Relaxed structures from a DFT study of Se on Si's site at the coherent twin boundary on (111) in SiC (F-43m)

They can include metastable forms and reference structures, such as a clean host or a free molecule. Learned potentials proposed many of the starting structures, and made any amorphous part.

A guest at one site (C168SeSi167), relaxed in r2SCAN:
336
Lattice="9.2414 -5.3355 0 0 10.671 0 0 0 35.2273" pbc="T T T"
C 7.693 -2.674 1.873
C 3.072 -0.004 1.874
C 6.153 -0.005 1.875
C 9.233 -0.008 1.87
C 1.533 2.663 1.874
C 4.611 2.663 1.876
C 7.692 2.662 1.871
C 3.072 5.332 1.875
C 6.151 5.331 1.871
C 9.233 5.331 1.873
C 1.531 8 1.873
C 4.609 8.001 1.87
Si 9.235 -3.563 2.502
Si 4.612 -0.893 2.501
Si 7.693 -0.896 2.501
Si 3.07 1.773 2.506
Si 6.153 1.774 2.502
Si 9.231 1.769 2.495
Si 1.532 4.441 2.501
Si 4.613 4.442 2.502
Si 7.691 4.441 2.498
Si 3.07 7.111 2.501
Si 6.147 7.111 2.495
Si 1.531 9.779 2.502
C 9.232 -3.563 4.389
C 4.61 -0.892 4.39
C 7.691 -0.898 4.389
C 3.068 1.772 4.396
C 6.152 1.774 4.389
C 9.229 1.763 4.375
C 1.532 4.439 4.39
C 4.612 4.442 4.389
C 7.691 4.441 4.382
C 3.067 7.11 4.389
C 6.141 7.112 4.375
C 1.53 9.777 4.389
Si 6.149 -1.786 5.014
Si 9.231 -1.786 5.015
Si 1.525 0.881 5.026
Si 4.613 0.887 5.015
Si 7.691 0.881 5.015
Si 9.231 3.537 4.999
Si 3.074 3.552 5.015
Si 6.154 3.554 5.018
Si 1.528 6.219 5.014
Si 4.608 6.221 5.015
Si 7.678 6.227 4.999
Si 3.068 8.888 5.015
C 6.148 -1.784 6.904
C 9.233 -1.783 6.906
C 1.511 0.873 6.939
C 4.614 0.887 6.905
C 7.689 0.878 6.901
C 9.232 3.519 6.863
C 3.075 3.553 6.905
C 6.154 3.554 6.907
C 1.528 6.217 6.904
C 4.604 6.22 6.901
C 7.663 6.236 6.863
C 3.072 8.889 6.906
Si 7.69 -2.68 7.524
Si 3.075 -0.005 7.514
Si 6.154 -0.01 7.535
Si 9.23 -0.005 7.533
Si 1.533 2.666 7.514
Si 4.617 2.666 7.534
Si 7.693 2.66 7.54
Si 3.068 5.335 7.535
Si 6.15 5.333 7.54
Si 9.149 5.282 7.508
Si 1.524 8.001 7.524
Si 4.61 7.996 7.533
C 8.852 5.111 9.256
C 7.694 -2.685 9.423
C 3.194 -0.022 9.425
C 6.165 -0.027 9.433
C 9.234 -0.01 9.431
C 7.658 2.59 9.436
C 4.618 2.667 9.433
C 1.578 2.778 9.424
C 6.072 5.338 9.436
C 3.059 5.354 9.433
C 1.521 8.007 9.423
C 4.608 8.002 9.431
Si 9.174 3.515 10.025
Si 7.63 6.188 10.025
Si 6.154 -1.793 10.055
Si 9.211 -1.771 10.063
Se 1.586 0.916 10.102
Si 4.676 0.904 10.074
Si 7.688 0.853 10.063
Si 3.121 3.599 10.074
Si 6.159 3.556 10.05
Si 1.524 6.226 10.055
Si 4.582 6.232 10.063
Si 3.071 8.863 10.063
C 7.711 -4.445 11.933
C 3.084 -1.774 11.948
C 6.166 -1.778 11.947
C 0.006 3.558 11.948
C 6.17 3.562 11.947
C 1.543 6.23 11.947
C 0.005 8.901 11.933
C 4.644 0.897 11.959
C 7.71 0.885 11.954
C 3.099 3.574 11.959
C 4.622 6.235 11.954
C 1.603 0.926 12.082
Si 6.169 -3.554 12.574
Si 9.226 -3.54 12.592
Si 4.632 -0.885 12.579
Si 7.703 -0.886 12.582
Si 3.143 1.815 12.622
Si 6.183 1.787 12.584
Si 1.549 4.455 12.579
Si 4.639 4.461 12.584
Si 7.71 4.452 12.571
Si 0.006 7.12 12.574
Si 3.084 7.115 12.582
Si 1.547 9.761 12.592
C 6.171 -3.552 14.464
C 1.548 -0.883 14.472
C 4.629 -0.884 14.465
C 7.709 -0.887 14.468
C 0.009 1.783 14.472
C 3.109 1.795 14.494
C 6.175 1.786 14.472
C 1.548 4.452 14.465
C 4.634 4.455 14.472
C 7.711 4.452 14.463
C 0.009 7.12 14.464
C 3.086 7.12 14.468
Si 4.629 -2.663 15.094
Si 7.706 -2.662 15.1
Si 0.005 0.004 15.097
Si 3.094 0.008 15.099
Si 6.17 0.006 15.096
Si 1.554 2.676 15.099
Si 4.644 2.681 15.113
Si 7.713 2.675 15.096
Si 0.008 5.341 15.094
Si 3.09 5.341 15.096
Si 6.173 5.343 15.096
Si 1.548 8.005 15.1
C 4.629 -2.663 16.981
C 7.709 -2.663 16.984
C 0.009 0.005 16.983
C 3.09 0.005 16.984
C 6.169 0.005 16.982
C 1.549 2.674 16.984
C 4.635 2.677 16.994
C 7.711 2.674 16.983
C 0.008 5.341 16.981
C 3.089 5.341 16.982
C 6.171 5.342 16.983
C 1.549 8.008 16.984
Si 7.71 -4.441 17.612
Si 3.089 -1.774 17.611
Si 6.168 -1.773 17.611
Si 1.549 0.895 17.611
Si 4.63 0.895 17.613
Si 7.709 0.895 17.61
Si 0.008 3.563 17.611
Si 3.09 3.563 17.613
Si 6.173 3.565 17.616
Si 1.548 6.229 17.611
Si 4.629 6.23 17.61
Si 0.009 8.898 17.612
C 7.709 -4.442 19.498
C 3.088 -1.774 19.497
C 6.167 -1.774 19.497
C 1.547 0.894 19.497
C 4.628 0.893 19.498
C 7.708 0.894 19.496
C 0.007 3.562 19.497
C 3.087 3.562 19.498
C 6.17 3.563 19.5
C 1.547 6.229 19.497
C 4.628 6.229 19.496
C 0.007 8.897 19.498
Si 6.167 -3.553 20.125
Si 1.547 -0.885 20.125
Si 4.627 -0.885 20.126
Si 7.707 -0.885 20.125
Si 0.007 1.783 20.125
Si 3.087 1.783 20.126
Si 6.168 1.783 20.126
Si 1.547 4.451 20.126
Si 4.628 4.451 20.126
Si 7.709 4.451 20.127
Si 0.006 7.118 20.125
Si 3.087 7.118 20.125
C 6.166 -3.554 22.011
C 1.545 -0.886 22.011
C 4.626 -0.886 22.011
C 7.706 -0.886 22.011
C 0.005 1.782 22.011
C 3.085 1.782 22.011
C 6.166 1.782 22.011
C 1.545 4.45 22.011
C 4.626 4.45 22.011
C 7.707 4.45 22.012
C 0.005 7.117 22.011
C 3.085 7.117 22.011
Si 4.625 -2.665 22.639
Si 7.706 -2.665 22.638
Si 0.005 0.003 22.639
Si 3.085 0.003 22.639
Si 6.165 0.003 22.639
Si 1.545 2.671 22.639
Si 4.625 2.671 22.639
Si 7.706 2.671 22.639
Si 0.004 5.339 22.639
Si 3.085 5.339 22.639
Si 6.166 5.339 22.639
Si 1.545 8.006 22.638
C 4.623 -2.666 24.524
C 7.704 -2.666 24.523
C 0.003 0.002 24.524
C 3.083 0.002 24.524
C 6.164 0.002 24.524
C 1.543 2.67 24.524
C 4.623 2.67 24.524
C 7.704 2.67 24.524
C 0.003 5.338 24.524
C 3.083 5.338 24.524
C 6.164 5.338 24.524
C 1.543 8.005 24.523
Si 7.704 -4.444 25.157
Si 3.083 -1.777 25.156
Si 6.163 -1.777 25.156
Si 1.543 0.891 25.157
Si 4.623 0.891 25.157
Si 7.703 0.891 25.157
Si 0.002 3.559 25.156
Si 3.083 3.559 25.157
Si 6.163 3.559 25.157
Si 1.542 6.227 25.156
Si 4.623 6.227 25.157
Si 0.002 8.894 25.157
C 7.701 -4.446 27.047
C 3.081 -1.778 27.047
C 6.161 -1.778 27.047
C 1.541 0.89 27.047
C 4.621 0.89 27.047
C 7.701 0.89 27.047
C 0 3.558 27.047
C 3.081 3.558 27.047
C 6.161 3.558 27.047
C 1.541 6.225 27.047
C 4.621 6.225 27.047
C 0 8.893 27.047
Si 4.621 -2.667 27.674
Si 7.701 -2.667 27.674
Si 0 0 27.674
Si 3.081 0.001 27.674
Si 6.161 0 27.674
Si 1.54 2.668 27.674
Si 4.621 2.668 27.674
Si 7.701 2.668 27.674
Si 0 5.336 27.674
Si 3.08 5.336 27.674
Si 6.161 5.336 27.674
Si 1.54 8.004 27.674
C 7.699 -2.669 29.559
C 3.079 -0.001 29.559
C 6.159 -0.001 29.559
C 9.239 -0.001 29.559
C 1.538 2.667 29.559
C 4.619 2.667 29.559
C 7.699 2.667 29.559
C 3.078 5.335 29.559
C 6.159 5.335 29.559
C 9.239 5.335 29.559
C 1.538 8.003 29.559
C 4.619 8.003 29.559
Si 9.239 -3.558 30.187
Si 4.618 -0.89 30.187
Si 7.699 -0.89 30.187
Si 3.078 1.778 30.188
Si 6.159 1.778 30.187
Si 9.239 1.778 30.187
Si 1.538 4.445 30.187
Si 4.618 4.445 30.187
Si 7.699 4.445 30.187
Si 3.078 7.113 30.187
Si 6.159 7.113 30.187
Si 1.538 9.781 30.187
C 9.237 -3.559 32.072
C 4.617 -0.891 32.073
C 7.697 -0.891 32.073
C 3.076 1.777 32.073
C 6.157 1.776 32.073
C 9.237 1.776 32.073
C 1.536 4.444 32.073
C 4.616 4.444 32.073
C 7.697 4.444 32.073
C 3.076 7.112 32.073
C 6.157 7.112 32.073
C 1.536 9.78 32.072
Si 6.157 -1.781 32.701
Si 9.237 -1.781 32.7
Si 1.536 0.887 32.701
Si 4.616 0.887 32.701
Si 7.697 0.887 32.701
Si 3.076 3.555 32.701
Si 6.156 3.555 32.701
Si 9.237 3.555 32.701
Si 1.536 6.223 32.701
Si 4.616 6.223 32.701
Si 7.697 6.223 32.701
Si 3.075 8.891 32.7
C 6.155 -1.782 34.587
C 9.235 -1.783 34.586
C 1.534 0.886 34.587
C 4.615 0.886 34.588
C 7.695 0.885 34.586
C 3.074 3.554 34.588
C 6.154 3.553 34.586
C 9.235 3.554 34.586
C 1.534 6.222 34.587
C 4.614 6.222 34.586
C 7.695 6.221 34.586
C 3.073 8.89 34.586
Si 7.695 -2.672 35.214
Si 3.074 -0.003 35.215
Si 6.154 -0.004 35.215
Si 9.235 -0.005 35.213
Si 1.534 2.664 35.215
Si 4.614 2.664 35.216
Si 7.694 2.664 35.213
Si 3.074 5.332 35.215
Si 6.154 5.332 35.213
Si 9.235 5.332 35.215
Si 1.533 8 35.214
Si 4.612 8.001 35.213

A guest at one site (C168SeSi167), relaxed in r2SCAN:
336
Lattice="9.2414 -5.3355 0 0 10.671 0 0 0 35.2273" pbc="T T T"
C 4.627 -2.672 1.871
C 7.708 -2.671 1.876
C 0.006 -0.002 1.874
C 3.086 -0.003 1.873
C 6.168 -0.003 1.871
C 1.545 2.664 1.874
C 4.626 2.663 1.873
C 7.71 2.667 1.87
C 0.006 5.333 1.875
C 3.086 5.329 1.87
C 6.166 5.332 1.875
C 1.547 8.001 1.873
Si 6.166 -3.56 2.502
Si 1.546 -0.89 2.502
Si 4.628 -0.893 2.498
Si 7.707 -0.892 2.502
Si 0.008 1.774 2.505
Si 3.085 1.774 2.502
Si 6.172 1.777 2.495
Si 1.546 4.442 2.501
Si 4.626 4.441 2.501
Si 7.707 4.444 2.501
Si 0.007 7.112 2.501
Si 3.088 7.106 2.495
C 6.167 -3.56 4.389
C 1.548 -0.893 4.389
C 4.628 -0.893 4.381
C 7.707 -0.893 4.389
C 0.01 1.773 4.396
C 3.088 1.774 4.389
C 6.178 1.778 4.375
C 1.546 4.441 4.39
C 4.628 4.439 4.389
C 7.709 4.444 4.39
C 0.01 7.112 4.389
C 3.09 7.099 4.375
Si 7.706 -4.447 5.015
Si 6.165 -1.781 5.018
Si 1.553 0.882 5.026
Si 4.641 0.893 4.999
Si 7.711 0.887 5.015
Si 0.003 3.553 5.015
Si 3.088 3.551 5.015
Si 6.17 3.551 5.014
Si 1.55 6.22 5.014
Si 4.628 6.217 5.015
Si 0.009 8.89 5.015
Si 3.088 8.874 4.999
C 7.705 -4.447 6.905
C 6.165 -1.78 6.907
C 1.567 0.874 6.939
C 4.656 0.902 6.863
C 7.715 0.886 6.901
C 0.003 3.554 6.905
C 3.086 3.553 6.906
C 6.171 3.553 6.904
C 1.549 6.218 6.904
C 4.631 6.215 6.901
C 0.006 8.89 6.906
C 3.087 8.856 6.863
Si 7.702 -2.668 7.534
Si 3.17 -0.052 7.507
Si 6.169 -0.001 7.54
Si 1.545 2.668 7.513
Si 4.629 2.657 7.524
Si 7.709 2.662 7.533
Si 0.01 5.336 7.535
Si 3.089 5.332 7.533
Si 6.166 5.327 7.535
Si 1.553 8.002 7.524
Si 4.626 7.997 7.54
Si 0.003 10.668 7.513
C 3.466 -0.223 9.257
C 7.701 -2.667 9.433
C 6.247 0.004 9.436
C 4.625 2.652 9.423
C 7.711 2.668 9.431
C 1.5 2.779 9.424
C 3.085 5.327 9.431
C 6.155 5.31 9.433
C 9.126 5.316 9.425
C 0.019 5.355 9.433
C 4.661 7.927 9.436
C 1.556 8.008 9.423
Si 4.689 0.855 10.025
Si 3.144 8.851 10.025
Si 6.16 -1.778 10.05
Si 9.198 -1.736 10.074
Se 1.492 0.918 10.102
Si 7.737 0.898 10.063
Si 6.165 3.545 10.055
Si 3.108 3.566 10.063
Si 1.553 6.228 10.055
Si 4.632 6.19 10.063
Si 7.643 6.241 10.074
Si 0.007 8.865 10.063
C 3.072 -1.768 11.933
C 6.149 -1.771 11.947
C 4.608 0.892 11.933
C 3.072 3.56 11.948
C 6.153 3.559 11.947
C 9.235 3.564 11.948
C 1.535 6.231 11.947
C 9.22 -1.76 11.959
C 7.697 0.902 11.954
C 4.609 6.223 11.954
C 7.675 6.234 11.959
C 1.475 0.928 12.082
Si 9.176 -3.519 12.622
Si 4.609 -0.882 12.571
Si 7.681 -0.873 12.584
Si 3.093 1.797 12.593
Si 6.15 1.783 12.574
Si 9.235 1.781 12.582
Si 1.529 4.456 12.579
Si 4.616 4.451 12.582
Si 7.687 4.452 12.579
Si 3.072 7.122 12.574
Si 6.137 7.124 12.584
Si 1.531 9.762 12.592
C 6.144 -3.548 14.471
C 9.21 -3.539 14.494
C 1.529 -0.881 14.472
C 4.608 -0.882 14.463
C 7.685 -0.879 14.471
C 3.069 1.785 14.472
C 6.148 1.785 14.464
C 9.233 1.786 14.468
C 1.529 4.453 14.465
C 4.61 4.451 14.468
C 7.69 4.453 14.465
C 3.068 7.122 14.464
Si 9.224 -5.326 15.099
Si 4.606 -2.659 15.096
Si 7.675 -2.652 15.113
Si 3.072 0.005 15.097
Si 6.146 0.009 15.096
Si 9.229 0.007 15.096
Si 1.524 2.678 15.099
Si 4.613 2.675 15.1
Si 7.689 2.674 15.094
Si 3.07 5.343 15.094
Si 6.149 5.343 15.096
Si 1.53 8.007 15.1
C 9.229 -5.329 16.984
C 4.607 -2.66 16.983
C 7.683 -2.657 16.993
C 3.069 0.007 16.983
C 6.148 0.008 16.983
C 9.23 0.007 16.982
C 1.529 2.675 16.984
C 4.609 2.675 16.984
C 7.69 2.674 16.981
C 3.069 5.343 16.981
C 6.15 5.342 16.982
C 1.529 8.01 16.984
Si 7.689 -4.439 17.613
Si 3.069 -1.772 17.612
Si 6.146 -1.769 17.616
Si 9.229 -1.771 17.613
Si 1.529 0.896 17.611
Si 4.609 0.896 17.612
Si 7.689 0.896 17.61
Si 3.069 3.565 17.611
Si 6.15 3.564 17.611
Si 9.23 3.563 17.611
Si 1.529 6.231 17.611
Si 4.609 6.232 17.61
C 7.691 -4.44 19.498
C 3.07 -1.772 19.498
C 6.149 -1.771 19.5
C 9.231 -1.772 19.498
C 1.53 0.895 19.497
C 4.61 0.896 19.498
C 7.691 0.895 19.496
C 3.071 3.563 19.497
C 6.151 3.563 19.496
C 9.231 3.563 19.497
C 1.53 6.231 19.496
C 4.611 6.231 19.496
Si 6.151 -3.551 20.126
Si 9.232 -3.551 20.125
Si 1.53 -0.883 20.125
Si 4.61 -0.883 20.127
Si 7.691 -0.883 20.126
Si 3.07 1.785 20.125
Si 6.151 1.784 20.125
Si 9.232 1.784 20.125
Si 1.531 4.452 20.126
Si 4.611 4.452 20.125
Si 7.691 4.452 20.126
Si 3.071 7.12 20.125
C 6.153 -3.552 22.011
C 9.233 -3.552 22.011
C 1.532 -0.884 22.011
C 4.612 -0.884 22.012
C 7.693 -0.884 22.011
C 3.072 1.784 22.011
C 6.153 1.783 22.011
C 9.233 1.783 22.011
C 1.532 4.451 22.011
C 4.613 4.451 22.01
C 7.693 4.451 22.011
C 3.073 7.119 22.011
Si 9.234 -5.331 22.639
Si 4.613 -2.663 22.639
Si 7.693 -2.663 22.639
Si 3.072 0.005 22.639
Si 6.153 0.005 22.639
Si 9.234 0.005 22.639
Si 1.532 2.673 22.639
Si 4.613 2.672 22.638
Si 7.694 2.672 22.639
Si 3.073 5.34 22.639
Si 6.153 5.34 22.639
Si 1.532 8.008 22.638
C 9.235 -5.332 24.524
C 4.615 -2.664 24.524
C 7.695 -2.664 24.524
C 3.074 0.004 24.524
C 6.155 0.004 24.524
C 9.236 0.004 24.524
C 1.534 2.671 24.524
C 4.615 2.671 24.523
C 7.695 2.671 24.524
C 3.075 5.339 24.524
C 6.155 5.339 24.524
C 1.534 8.007 24.523
Si 7.696 -4.443 25.157
Si 3.075 -1.775 25.156
Si 6.155 -1.775 25.157
Si 9.236 -1.775 25.157
Si 1.535 0.893 25.157
Si 4.615 0.893 25.156
Si 7.696 0.893 25.157
Si 3.075 3.56 25.156
Si 6.155 3.56 25.156
Si 9.236 3.56 25.156
Si 1.535 6.228 25.156
Si 4.615 6.228 25.157
C 7.698 -4.444 27.047
C 3.077 -1.776 27.047
C 6.158 -1.776 27.047
C 9.238 -1.776 27.047
C 1.537 0.891 27.047
C 4.617 0.891 27.047
C 7.698 0.891 27.047
C 3.077 3.559 27.047
C 6.158 3.559 27.047
C 9.238 3.559 27.047
C 1.537 6.227 27.047
C 4.617 6.227 27.047
Si 9.238 -5.334 27.674
Si 4.618 -2.666 27.674
Si 7.698 -2.666 27.674
Si 3.078 0.002 27.674
Si 6.158 0.002 27.674
Si 9.238 0.002 27.674
Si 1.537 2.67 27.674
Si 4.618 2.67 27.674
Si 7.698 2.67 27.674
Si 3.077 5.337 27.674
Si 6.158 5.337 27.674
Si 1.537 8.005 27.674
C 9.24 -5.335 29.559
C 4.62 -2.667 29.559
C 7.7 -2.667 29.559
C 3.08 0.001 29.558
C 6.16 0.001 29.559
C 1.539 2.668 29.559
C 4.62 2.668 29.559
C 7.7 2.669 29.559
C -0.001 5.336 29.559
C 3.079 5.336 29.559
C 6.16 5.336 29.559
C 1.539 8.004 29.559
Si 6.16 -3.557 30.187
Si 1.54 -0.889 30.187
Si 4.62 -0.889 30.187
Si 7.701 -0.889 30.187
Si -0.001 1.779 30.187
Si 3.08 1.779 30.187
Si 6.16 1.779 30.187
Si 1.54 4.447 30.187
Si 4.62 4.447 30.187
Si 7.701 4.447 30.187
Si 0 7.115 30.187
Si 3.08 7.114 30.187
C 6.162 -3.558 32.073
C 1.542 -0.89 32.072
C 4.622 -0.89 32.073
C 7.703 -0.89 32.073
C 0.001 1.778 32.073
C 3.082 1.778 32.072
C 6.162 1.778 32.073
C 1.541 4.446 32.073
C 4.622 4.445 32.073
C 7.703 4.446 32.073
C 0.002 7.114 32.073
C 3.082 7.113 32.073
Si 7.703 -4.447 32.701
Si 3.082 -1.779 32.701
Si 6.163 -1.78 32.701
Si 1.542 0.888 32.701
Si 4.622 0.888 32.701
Si 7.703 0.889 32.701
Si 0.002 3.556 32.701
Si 3.082 3.556 32.7
Si 6.163 3.556 32.701
Si 1.542 6.224 32.701
Si 4.622 6.224 32.701
Si 0.002 8.892 32.7
C 7.705 -4.448 34.587
C 3.084 -1.78 34.586
C 6.165 -1.781 34.586
C 1.544 0.887 34.587
C 4.624 0.887 34.586
C 7.705 0.888 34.586
C 0.003 3.555 34.587
C 3.084 3.554 34.586
C 6.165 3.555 34.587
C 1.544 6.223 34.587
C 4.624 6.222 34.586
C 0.005 8.892 34.586
Si 4.625 -2.67 35.213
Si 7.705 -2.67 35.216
Si 0.004 -0.002 35.215
Si 3.085 -0.002 35.214
Si 6.165 -0.002 35.213
Si 1.544 2.666 35.215
Si 4.624 2.665 35.214
Si 7.707 2.667 35.213
Si 0.004 5.334 35.215
Si 3.084 5.331 35.213
Si 6.165 5.333 35.215
Si 1.545 8.002 35.214
